Relaxed surfaces of Hg3FeO6 (P-1)

Miller indices refer to the conventional cell with roughly a = 7.1 Å, b = 7.1 Å, c = 7.2 Å, alpha = 74.2°, beta = 90.0°, gamma = 120.0°. A slab's termination, or an adsorbate's site, needn't be the most stable one. Unless it was free, the lattice is the bulk crystal's, which may come from another functional.

A (001) slab (8 Fe, 24 Hg and 48 O atoms), relaxed in r2SCAN:
80
Lattice="7.0146 0 0 0.1084 12.4649 0 0 0 26.6159" pbc="T T F"
O 6.501 4.293 7.157
O 3.048 10.527 7.157
O 0.73 0.812 7.723
O 1.82 5.544 7.698
O 4.292 7.044 7.723
O 5.382 11.777 7.699
Hg 5.974 1.797 8.132
Hg 4.213 4.969 8.114
Hg 2.521 8.029 8.132
Hg 0.76 11.201 8.114
Hg 2.46 1.824 8.286
Fe 0.5 4.813 8.319
Hg 6.021 8.057 8.286
Fe 4.061 11.046 8.318
O 4.232 2.873 8.466
O 0.779 9.105 8.465
O 4.466 9.744 9.25
O 0.905 3.512 9.25
O 6.658 5.865 9.278
O 3.205 12.097 9.279
O 3.665 5.085 10.509
O 0.211 11.317 10.508
O 5.745 1.152 10.614
O 2.29 7.383 10.613
O 2.569 1.908 11.195
O 6.131 8.14 11.195
Fe 2.83 6.104 11.487
Fe 6.392 12.337 11.488
Hg 4.308 2.905 11.644
Hg 0.855 9.138 11.644
Hg 0.811 2.929 11.74
Hg 6.21 6.026 11.652
Hg 4.373 9.161 11.74
Hg 2.757 12.258 11.652
O 6.022 3.936 12.167
O 1.618 5.31 12.247
O 2.569 10.168 12.167
O 5.179 11.543 12.247
O 0.355 0.434 12.597
O 3.916 6.668 12.596
O 2.941 0.445 14.02
O 6.502 6.679 14.019
O 5.239 1.803 14.369
O 0.834 3.177 14.449
O 1.786 8.035 14.369
O 4.396 9.41 14.449
Hg 6.046 4.185 14.875
Hg 2.592 10.417 14.876
Hg 0.646 1.087 14.964
Hg 2.549 4.208 14.972
Hg 4.208 7.32 14.964
Hg 6.11 10.441 14.972
Fe 4.027 1.009 15.129
Fe 0.573 7.242 15.128
O 4.288 5.206 15.42
O 0.834 11.438 15.421
O 1.112 5.961 16.002
O 4.675 12.195 16.003
O 3.192 2.029 16.107
O 6.754 8.261 16.107
O 0.198 1.249 17.338
O 3.76 7.481 17.337
O 5.951 3.601 17.366
O 2.499 9.834 17.366
O 2.625 4.241 18.15
O 6.186 10.473 18.151
Fe 6.357 2.3 18.297
Hg 4.397 5.289 18.33
Fe 2.904 8.533 18.297
Hg 0.944 11.522 18.33
Hg 2.643 2.145 18.502
Hg 0.883 5.317 18.484
Hg 6.205 8.377 18.502
Hg 4.444 11.549 18.484
O 2.565 0.069 18.893
O 5.036 1.569 18.918
O 6.126 6.301 18.893
O 1.583 7.802 18.917
O 0.355 2.82 19.459
O 3.917 9.052 19.459

A (001) slab (8 Fe, 24 Hg and 48 O atoms), relaxed in r2SCAN:
80
Lattice="7.0146 0 0 0.1084 12.4649 0 0 0 26.3693" pbc="T T F"
O 3.859 5.454 7.028
O 0.405 11.687 7.028
O 4.989 0.488 7.573
O 2.56 1.988 7.612
O 1.536 6.72 7.573
O 6.121 8.22 7.612
Hg 4.343 2.966 8.028
Hg 6.153 6.143 8.002
Hg 0.89 9.198 8.028
Hg 2.7 12.376 8.002
Hg 0.842 3.006 8.174
Fe 2.855 5.985 8.192
Hg 4.403 9.238 8.174
Fe 6.416 12.217 8.192
O 6.089 4.051 8.372
O 2.636 10.283 8.372
O 0.16 0.802 9.143
O 2.44 4.688 9.126
O 3.721 7.035 9.143
O 6.001 10.92 9.127
O 3.157 0.038 10.395
O 6.718 6.271 10.395
O 4.55 2.333 10.505
O 1.097 8.566 10.505
O 0.749 3.082 11.06
O 4.311 9.314 11.06
Fe 4 1.052 11.372
Fe 0.547 7.285 11.372
Hg 0.624 0.974 11.523
Hg 6.031 4.083 11.511
Hg 4.185 7.206 11.523
Hg 2.578 10.316 11.511
Hg 2.512 4.11 11.614
Hg 6.073 10.342 11.614
O 4.326 5.118 12.041
O 0.873 11.351 12.041
O 5.208 0.25 12.129
O 1.756 6.482 12.128
O 2.921 1.616 12.486
O 6.483 7.848 12.486
O 0.321 1.636 13.883
O 3.883 7.868 13.883
O 5.048 3.002 14.241
O 1.595 9.235 14.241
O 2.477 4.366 14.328
O 6.039 10.599 14.328
Hg 2.619 2.278 14.846
Hg 4.292 5.375 14.755
Hg 6.18 8.511 14.846
Hg 0.839 11.607 14.755
Hg 0.773 5.401 14.858
Hg 4.335 11.634 14.858
Fe 6.257 2.2 14.997
Fe 2.803 8.432 14.997
O 2.493 0.171 15.309
O 6.055 6.403 15.31
O 5.707 0.919 15.864
O 2.254 7.152 15.864
O 0.085 3.214 15.975
O 3.647 9.446 15.974
O 3.083 2.449 17.226
O 4.364 4.797 17.243
O 6.644 8.682 17.226
O 0.911 11.029 17.243
O 0.715 5.434 17.997
O 4.276 11.666 17.997
Hg 2.401 0.246 18.196
Fe 3.949 3.5 18.177
Hg 5.962 6.479 18.196
Fe 0.496 9.732 18.177
Hg 5.914 0.286 18.342
Hg 2.461 6.519 18.342
Hg 0.651 3.341 18.368
Hg 4.213 9.573 18.367
O 0.683 1.264 18.757
O 5.268 2.764 18.796
O 4.244 7.497 18.757
O 1.815 8.997 18.796
O 2.945 4.03 19.341
O 6.507 10.263 19.341
